Relaxed structures: FeSi

In FeSi, one Si atom in 16 was replaced by Cu or Zn. All runs used one cell of 32 atoms, in which the atoms and the lattice relaxed.

Cu substituting for Si in FeSi (Pm-3m), 1 in 16, relaxed in r2SCAN:
{"group": "Fm-3m", "cell": {"a": 10.916}, "sites": [["Cu", "4b", 0, 0, 0.5], ["Fe", "32f", 0.1241, 0.1241, 0.1241], ["Fe", "32f", 0.128, 0.128, 0.372], ["Si", "4a", 0, 0, 0], ["Si", "8c", 0.25, 0.25, 0.25], ["Si", "24d", 0, 0.25, 0.25], ["Si", "24e", 0, 0, 0.2527]]}

Cu substituting for Si in FeSi (Pm-3m), 1 in 16, relaxed in PBEsol:
{"group": "Fm-3m", "cell": {"a": 10.927}, "sites": [["Cu", "4b", 0, 0, 0.5], ["Fe", "32f", 0.1241, 0.1241, 0.1241], ["Fe", "32f", 0.1279, 0.1279, 0.3721], ["Si", "4a", 0, 0, 0], ["Si", "8c", 0.25, 0.25, 0.25], ["Si", "24d", 0, 0.25, 0.25], ["Si", "24e", 0, 0, 0.253]]}

Cu substituting for Si in FeSi (Pm-3m), 1 in 16, relaxed in r2SCAN+rVV10:
{"group": "Fm-3m", "cell": {"a": 10.896}, "sites": [["Cu", "4b", 0, 0, 0.5], ["Fe", "32f", 0.1241, 0.1241, 0.1241], ["Fe", "32f", 0.1279, 0.1279, 0.3721], ["Si", "4a", 0, 0, 0], ["Si", "8c", 0.25, 0.25, 0.25], ["Si", "24d", 0, 0.25, 0.25], ["Si", "24e", 0, 0, 0.2527]]}

Zn substituting for Si in FeSi (Pm-3m), 1 in 16, relaxed in r2SCAN:
{"group": "Fm-3m", "cell": {"a": 10.924}, "sites": [["Fe", "32f", 0.1242, 0.1242, 0.1242], ["Fe", "32f", 0.1282, 0.1282, 0.3718], ["Si", "4a", 0, 0, 0], ["Si", "8c", 0.25, 0.25, 0.25], ["Si", "24d", 0, 0.25, 0.25], ["Si", "24e", 0, 0, 0.2514], ["Zn", "4b", 0, 0, 0.5]]}

Zn substituting for Si in FeSi (Pm-3m), 1 in 16, relaxed in PBEsol:
{"group": "Fm-3m", "cell": {"a": 10.94}, "sites": [["Fe", "32f", 0.1242, 0.1242, 0.1242], ["Fe", "32f", 0.1281, 0.1281, 0.3719], ["Si", "4a", 0, 0, 0], ["Si", "8c", 0.25, 0.25, 0.25], ["Si", "24d", 0, 0.25, 0.25], ["Si", "24e", 0, 0, 0.2516], ["Zn", "4b", 0, 0, 0.5]]}

Zn substituting for Si in FeSi (Pm-3m), 1 in 16, relaxed in r2SCAN+rVV10:
{"group": "Fm-3m", "cell": {"a": 10.905}, "sites": [["Fe", "32f", 0.1242, 0.1242, 0.1242], ["Fe", "32f", 0.1281, 0.1281, 0.3719], ["Si", "4a", 0, 0, 0], ["Si", "8c", 0.25, 0.25, 0.25], ["Si", "24d", 0, 0.25, 0.25], ["Si", "24e", 0, 0, 0.2514], ["Zn", "4b", 0, 0, 0.5]]}
